Relaxed structures from a DFT study of interstitial O near the interface of amorphous HfO2 on amorphous In3GaZn2O8

They can include metastable forms and reference structures, such as a clean host or a free molecule. Learned potentials proposed many of the starting structures, and made any amorphous part.

A periodic cell (Ga20Hf80In60O321Zn40, charge +2, net moment 2 μB), relaxed in HSE06:
521
Lattice="11 11 0 -11 11 0 0 0 26.6804" pbc="T T T"
O 4.324 5.778 0.317
In 1.682 9.263 0.265
O 4.337 16.792 0.332
In 1.688 20.245 0.297
O -5.958 11.05 0.506
O 5.008 11.067 0.554
O -7.547 8.297 0.694
O 3.442 8.302 0.698
Ga 0.804 15.101 0.733
Ga 0.814 4.077 0.766
O -0.55 16.437 0.84
O -0.52 5.39 0.936
In -1.346 1.822 0.962
In -1.375 12.829 0.954
O 0.389 7.789 1.126
Zn -5.918 12.9 1.106
Zn 4.987 12.931 1.111
O 0.279 18.826 1.154
O -3.971 5.322 1.437
Zn -4.112 7.396 1.427
O 7.431 9.664 1.435
O -3.99 16.352 1.395
Zn 6.875 7.471 1.529
O -3.608 9.702 1.481
O -2.162 7.368 1.591
In -1.416 9.403 1.8
In -9.059 11.971 1.846
In -1.4 20.392 1.801
O 0.593 2.581 1.931
In -6.126 9.544 1.938
O 0.669 10.225 1.902
O 0.571 13.636 1.91
O 1.903 16.112 1.934
O 0.676 21.263 1.894
O 1.921 5.079 1.956
In 4.766 9.546 1.956
In 1.842 11.971 1.964
In 3.62 6.537 2.082
Zn 7.16 11.468 2.119
In 3.633 17.567 2.092
O -2.247 18.411 2.118
Zn -3.794 11.434 2.347
In -2.141 16.217 2.304
In -2.119 5.264 2.384
Ga 0.707 6.463 2.411
O -7.433 13.177 2.429
O 3.505 13.197 2.437
Zn -5.07 15.168 2.431
Zn 5.887 15.18 2.426
Ga 0.687 17.48 2.409
O -1.776 11.414 2.476
O 9.182 11.42 2.463
O -4.555 13.318 2.505
O 6.401 13.335 2.501
O 5.279 7.661 2.75
O -1.832 3.206 2.838
O -5.643 7.649 2.758
O -7.879 10.449 2.83
O -1.849 14.19 2.772
O 3.06 10.448 2.953
O 2.071 18.427 3.21
Zn 3.008 3.83 3.256
O 2.092 7.367 3.269
Zn 2.982 14.87 3.264
O 4.588 5.052 3.438
O 5.728 10.777 3.472
O 4.569 16.083 3.452
O -5.259 10.729 3.571
O -0.508 16.802 3.617
O -0.532 5.993 3.669
In 1.494 9.251 3.697
In 1.522 20.329 3.674
Zn 4.177 11.904 3.83
O -0.767 9.123 3.902
Zn -6.844 11.846 3.869
O -0.752 20.139 3.942
Zn 7.689 13.441 3.962
Zn -3.267 13.482 3.984
In -0.022 14.47 4.017
In -0.004 3.349 4.052
O -3.179 16.54 4.24
O -3.121 5.63 4.282
O 0.642 12.351 4.306
O 0.6 1.29 4.391
In -1.967 18.383 4.383
In -1.065 11.166 4.505
In 9.884 11.163 4.455
O 1.831 4.056 4.726
In 5.699 6.548 4.664
In -5.275 6.613 4.673
In -1.8 7.41 4.663
O 7.102 8.117 4.717
O 1.857 15.032 4.785
O -3.755 8.113 4.874
O -3.007 11.7 4.929
O 7.937 11.669 4.95
In 6.533 9.95 5.21
In -4.376 9.96 5.33
O 3.474 12.344 5.521
O -7.553 12.372 5.54
O -8.939 9.714 5.607
O 0.771 18.154 5.646
O -1.198 3.729 5.7
O 3.806 6.903 5.686
O 1.831 9.298 5.748
O -3.96 14.096 5.717
O 7.068 14.094 5.724
O -1.211 14.695 5.685
O 3.784 17.984 5.704
Ga -2.923 4.668 5.899
Ga -2.929 15.655 5.895
In 2.619 5.239 6.213
In -9.489 11.763 6.228
In 1.509 12.116 6.235
In 2.635 16.256 6.259
O -4.701 5.543 6.372
O 4.741 9.709 6.358
O -6.205 9.759 6.415
O -4.692 16.538 6.396
O -1.735 18.719 6.45
Ga 3.327 8.466 6.516
Ga -7.682 8.607 6.481
O -0.36 11.007 6.513
O -1.12 7.862 6.561
O 10.405 11.049 6.586
O 0.7 18.822 6.629
Ga 4.229 11.409 6.917
Ga -6.745 11.463 6.917
In -3.37 12.425 6.936
In 7.632 12.375 6.937
Zn -5.499 14.587 6.922
Zn 5.53 14.573 6.909
Zn 0.28 9.144 6.958
Zn 9.413 9.469 7.095
O 7.519 10.207 7.138
O -3.523 10.367 7.206
O 5.609 12.485 7.438
O 3.832 4.269 7.535
O 1.044 5.509 7.48
O -5.423 12.579 7.463
O 3.873 15.253 7.526
In -0.367 3.995 7.642
O -2.24 5.257 7.577
O -2.28 16.099 7.607
O 1.104 16.351 7.622
In -0.419 14.898 7.705
O 0.804 2.156 7.904
O 2.715 11.281 7.907
O 0.844 13.189 7.936
Ga -1.881 7.028 7.967
O -8.264 11.248 7.964
Ga -1.979 17.84 8
O -2.055 2.378 8.141
Zn -4.75 6.146 8.148
O -1.93 13.245 8.106
O -8.172 8.18 8.223
Zn -4.765 17.033 8.209
O 2.836 8.084 8.253
In -0.711 0.811 8.599
In -0.679 11.539 8.57
O 7.469 7.523 8.822
O -3.483 7.579 8.752
O 6.292 15.039 8.824
O 0.502 9.731 8.854
O -4.717 15.035 8.892
Zn 1.492 6.713 8.971
In 6.817 9.587 9.028
Zn 1.526 17.723 8.961
O -1.159 20.751 9.025
In -3.939 9.732 9.103
O -0.581 7.018 9.284
Zn -8.856 12.858 9.316
Zn 2.165 12.879 9.348
O -0.628 17.887 9.271
Zn 5.492 12.244 9.447
In 2.636 9.764 9.523
Zn -5.557 12.335 9.467
In -2.899 3.703 9.637
In 4.265 4.419 9.6
In -8.118 9.76 9.575
O 4.882 10.311 9.582
O 7.342 11.604 9.584
In 4.296 15.43 9.587
O -1.923 10.019 9.747
O -6.001 10.389 9.652
In -2.984 14.312 9.742
O -0.84 4.247 9.792
O -3.707 12.139 9.761
O -0.969 15.149 9.829
O -5.691 6.392 9.857
O 5.213 6.397 9.869
O -7.055 13.394 9.91
O 4.054 13.393 9.884
O 2.614 5.602 10.266
Ga -0.466 8.803 10.265
O 2.683 16.698 10.271
Ga -0.523 19.614 10.315
O -0.536 12.158 10.529
O 1.3 19.203 10.531
O -0.767 1.077 10.604
O 1.337 7.994 10.721
O -8.819 11.357 10.687
Ga -1.1 5.952 10.805
O 2.347 11.417 10.752
Ga -1.226 16.813 10.779
In 6.962 7.019 11.017
In -3.931 7.099 10.964
O -2.909 5.326 11.139
O 6.671 9.07 11.126
O 1.606 2.887 11.187
In 3.711 7.139 11.168
O -4.322 9.094 11.162
O 1.692 13.945 11.161
O -3.005 16.25 11.185
In 3.877 18.117 11.221
O -1.786 7.681 11.346
In -2.423 11.548 11.28
O -1.85 18.65 11.316
In 8.291 11.718 11.367
O -2.613 2.788 11.596
In -0.432 2.987 11.576
O -7.401 9.09 11.589
O 3.559 9.104 11.609
Ga -5.795 10.108 11.631
Ga 5.154 10.072 11.585
In -0.363 13.986 11.581
O -2.481 13.67 11.759
Zn -10.316 11.345 11.88
Zn 0.799 11.364 11.864
In -7.488 12.871 11.93
In 3.594 12.889 11.91
O 4.029 4.029 12.103
In 2.011 4.717 12.12
O -0.161 9.678 12.102
O 4.085 15.072 12.059
In 2.046 15.756 12.097
O -0.224 20.629 12.086
O -0.127 5.184 12.191
O 5.512 11.862 12.155
O -0.11 16.212 12.154
O -5.61 11.883 12.256
O -5.495 6.717 12.568
O 5.389 6.73 12.562
In 1.359 19.323 12.729
In 1.344 8.31 12.799
Zn -2.942 4.25 12.891
Zn -2.964 15.154 12.913
In -1.836 8.798 13.119
O -2.917 10.685 13.054
O 8.064 10.685 13.071
O 2.627 17.602 13.088
In -1.861 19.768 13.116
O -0.244 1.525 13.162
O 2.581 6.548 13.173
O -0.149 12.502 13.159
Ga 4.958 5.065 13.274
Ga 5.016 16.062 13.267
O -8.441 11.941 13.531
O 2.662 12.005 13.559
O -5.762 9.836 13.675
O 5.214 9.851 13.662
O 6.419 15.047 13.793
O -4.622 15.07 13.804
O -0.26 18.459 13.808
O -0.278 7.465 13.864
O 1.255 14.918 13.931
O 1.237 3.893 13.967
Zn -5.083 8.028 14.021
Zn 5.865 8.027 14.001
O -3.227 7.73 14.111
O -3.269 18.719 14.089
Hf -4.626 11.425 14.242
Zn -7.61 10.348 14.338
Zn 3.377 10.352 14.348
Hf 6.359 11.403 14.273
O -1.78 4.548 14.401
Hf -0.009 5.559 14.388
O -1.802 15.57 14.406
Hf -0.027 16.552 14.355
O -8.742 8.747 14.603
Hf 1.177 1.997 14.7
O 2.25 8.75 14.659
Zn -1.194 11.735 14.717
Zn 9.781 11.703 14.749
Hf 1.216 13.018 14.688
O 4.316 5.29 15.009
O 4.329 16.297 14.977
O -5.796 12.919 15.109
O 5.211 12.919 15.097
Hf 3.138 18.006 15.339
Hf 3.135 6.985 15.363
O -10.511 10.918 15.375
O 0.51 10.947 15.384
O 8.065 11.421 15.43
O -2.913 11.477 15.403
Zn -2.69 6.726 15.602
Zn -2.719 17.709 15.584
O -0.554 2.406 15.689
O -6.098 7.971 15.68
O 4.896 7.97 15.683
O -0.526 13.448 15.659
O 1.495 5.89 15.835
Hf -5.182 14.897 15.787
Hf 5.832 14.896 15.782
O 1.492 16.905 15.785
O -0.987 5.935 16.243
O 5.833 10.75 16.186
O -5.132 10.759 16.178
O -8.545 13.354 16.226
O 2.48 13.38 16.232
O -0.988 16.948 16.229
O -7.88 10.704 16.278
O 3.115 10.719 16.294
Hf -1.738 3.853 16.443
O -4.042 5.45 16.383
O -3.514 13.817 16.394
O 7.489 13.799 16.387
Hf -1.735 14.859 16.437
O -4.058 16.456 16.39
Hf -9.627 9.729 16.695
Hf 1.374 9.733 16.691
Hf -6.662 12.201 16.857
Hf 4.338 12.211 16.859
O -3.352 7.942 17.075
O 7.648 7.941 17.067
Hf -5.179 8.938 17.213
Hf 5.814 8.927 17.22
O 2.466 18.832 17.218
O 2.48 7.826 17.262
Hf -3.205 11.933 17.334
O -6.356 14.394 17.343
O 4.68 14.391 17.342
O -0.205 8.288 17.384
Hf 7.793 11.928 17.355
O -0.206 19.289 17.378
O 0.143 4.114 17.596
O 0.149 15.125 17.59
Hf 0.648 17.411 17.617
Hf 0.653 6.416 17.655
O -1.522 10.697 17.674
O 9.479 10.697 17.684
Hf 2.025 3.32 17.905
Hf 2.025 14.321 17.912
O -2.358 4.665 18.212
O -1.74 13.099 18.233
O -2.349 15.673 18.21
O -1.752 2.094 18.254
O -5.054 12.278 18.321
O 5.947 12.27 18.33
Hf -3.911 6.026 18.357
O -5.683 7.4 18.437
O 5.315 7.394 18.446
Hf -1.952 8.82 18.356
Hf -3.91 17.025 18.357
Hf -1.953 19.816 18.351
O -6.496 9.911 18.523
O 4.498 9.899 18.537
O -3.773 10.037 18.525
O 7.224 10.029 18.524
O -9.709 10.68 18.473
O 1.296 10.679 18.477
O 2.183 5.185 18.714
O -7.638 12.886 18.676
O 3.372 12.895 18.682
O 2.194 16.196 18.687
O 0.904 2.147 19.128
O 0.907 13.145 19.121
Hf -0.506 0.581 19.239
Hf -0.503 11.579 19.231
O -5.01 15.805 19.323
O 5.985 15.815 19.331
Hf -0.939 3.695 19.442
Hf -7.347 8.168 19.427
Hf 3.63 8.157 19.42
Hf -5.762 14.001 19.45
Hf -0.935 14.696 19.434
O -0.307 5.888 19.507
O -2.647 7.198 19.505
Hf 5.253 13.999 19.456
O -0.295 16.9 19.493
O -2.643 18.198 19.503
O 1.518 7.734 19.76
O 1.543 18.747 19.751
O -0.972 9.504 20.001
Hf -5.096 10.719 20.034
Hf 5.897 10.698 20.043
O -0.97 20.496 20.002
Hf -8.498 11.696 20.101
Hf 2.508 11.684 20.096
O -4.169 13.444 20.504
O 6.835 13.443 20.519
Hf 1.537 5.793 20.643
Hf 1.55 16.796 20.612
O 3.65 17.558 20.649
O -1.165 1.959 20.709
O -2.284 4.511 20.732
O 3.633 6.561 20.662
O 4.522 12.038 20.731
O -6.481 12.054 20.724
O -1.157 12.959 20.695
O -2.271 15.517 20.734
O -8.27 9.74 20.753
O 2.721 9.726 20.757
O -5.923 9.039 20.903
O 5.071 9.035 20.92
O 0.487 4.008 21.04
O -10.358 11.202 21.005
O 0.646 11.201 21.004
O 0.502 15.009 21.021
Hf -1.694 6.351 21.148
Hf -1.681 17.358 21.14
Hf 0.711 9.087 21.204
O -6.693 14.702 21.154
O 4.311 14.688 21.154
Hf 0.722 20.091 21.186
O -3.681 10.643 21.391
O 7.336 10.645 21.381
O -8.698 12.944 21.721
O 2.312 12.934 21.718
O 0.111 6.994 21.884
O 0.132 17.998 21.867
Hf -3.519 14.502 21.987
Hf 7.502 14.486 22.007
Hf 0.32 2.164 22.083
O -2.951 7.614 22.108
Hf 0.333 13.154 22.072
O -2.94 18.619 22.098
Hf 4.395 5.507 22.244
Hf 4.414 16.491 22.225
O -4.574 5.207 22.398
O -4.585 16.226 22.38
O 2.256 5.648 22.54
O 2.278 16.632 22.512
Hf -7.081 9.16 22.606
Hf 3.902 9.156 22.617
Hf -2.792 9.529 22.674
Hf 8.224 9.53 22.661
Hf -6.845 13.169 22.656
Hf 4.162 13.155 22.665
O 1.964 8.573 22.836
O -0.776 9.412 22.8
O 1.98 19.583 22.822
O -0.762 20.407 22.804
O -2.131 5.364 23.081
O -6.79 11.06 23.115
O 4.214 11.052 23.132
O -2.141 16.377 23.087
O -2.102 2.614 23.296
O -6.201 7.377 23.262
O 4.794 7.384 23.276
O -4.805 13.377 23.25
O 6.203 13.358 23.27
O -2.103 13.626 23.264
O 4.035 4.061 23.64
O 4.047 15.058 23.638
O 0.593 0.683 23.719
O 0.601 11.685 23.725
O 0.423 3.262 23.824
Hf -3.727 6.59 23.806
Hf 1.345 6.874 23.831
O 0.435 14.249 23.808
Hf -3.731 17.597 23.799
Hf 1.394 17.873 23.777
O 7.274 8.654 24.247
O -2.383 10.924 24.247
O -3.72 8.65 24.275
O 8.622 10.903 24.273
Hf -1.274 15.19 24.519
Hf -1.289 4.227 24.566
O -7.795 12.846 24.562
O 3.213 12.839 24.571
Hf -0.492 10.262 24.69
Hf -3.466 12.714 24.666
Hf 7.536 12.704 24.692
Hf -0.478 21.256 24.689
O -7.224 9.219 24.829
O 3.76 9.218 24.849
O -0.043 16.916 24.831
O -0.063 5.918 24.929
O -4.858 11.206 24.924
O -5.237 5.822 25.007
O 5.768 5.82 24.993
O 2.811 6.312 25.04
O 6.14 11.194 24.969
O 2.822 17.316 25.037
O 0.574 8.517 25.245
O 0.604 19.494 25.245
Hf 1.165 1.916 25.251
Hf -6.867 11.136 25.254
Hf 4.127 11.132 25.28
Hf 1.176 12.904 25.267
O -2.968 3.511 25.493
O -2.581 6.241 25.487
O -2.967 14.536 25.459
O -2.565 17.33 25.498
Hf 3.83 4.34 25.607
Hf -6.501 7.41 25.585
Hf 4.493 7.401 25.59
Hf 3.84 15.36 25.602
Hf -3.709 9.918 26.083
Hf 7.308 9.86 26.053
O -0.158 0.579 26.189
O -0.409 3.128 26.217
O -1.713 9.163 26.23
O -0.159 11.585 26.196
O -0.415 14.135 26.197
Hf -0.887 18.097 26.244
O -1.694 20.106 26.232
O 2.155 3.502 26.302
Zn -4.242 4.698 26.312
O 2.146 14.541 26.27
Zn -4.26 15.692 26.293
Hf -0.982 7.118 26.377
O -5.737 14.201 26.392
O 5.257 14.216 26.409
O -8.635 11.286 26.472
O 2.363 11.314 26.512
O -4.965 8.326 26.573
O 6.052 8.294 26.558
O -3.051 11.986 26.615
O 7.944 11.973 26.66
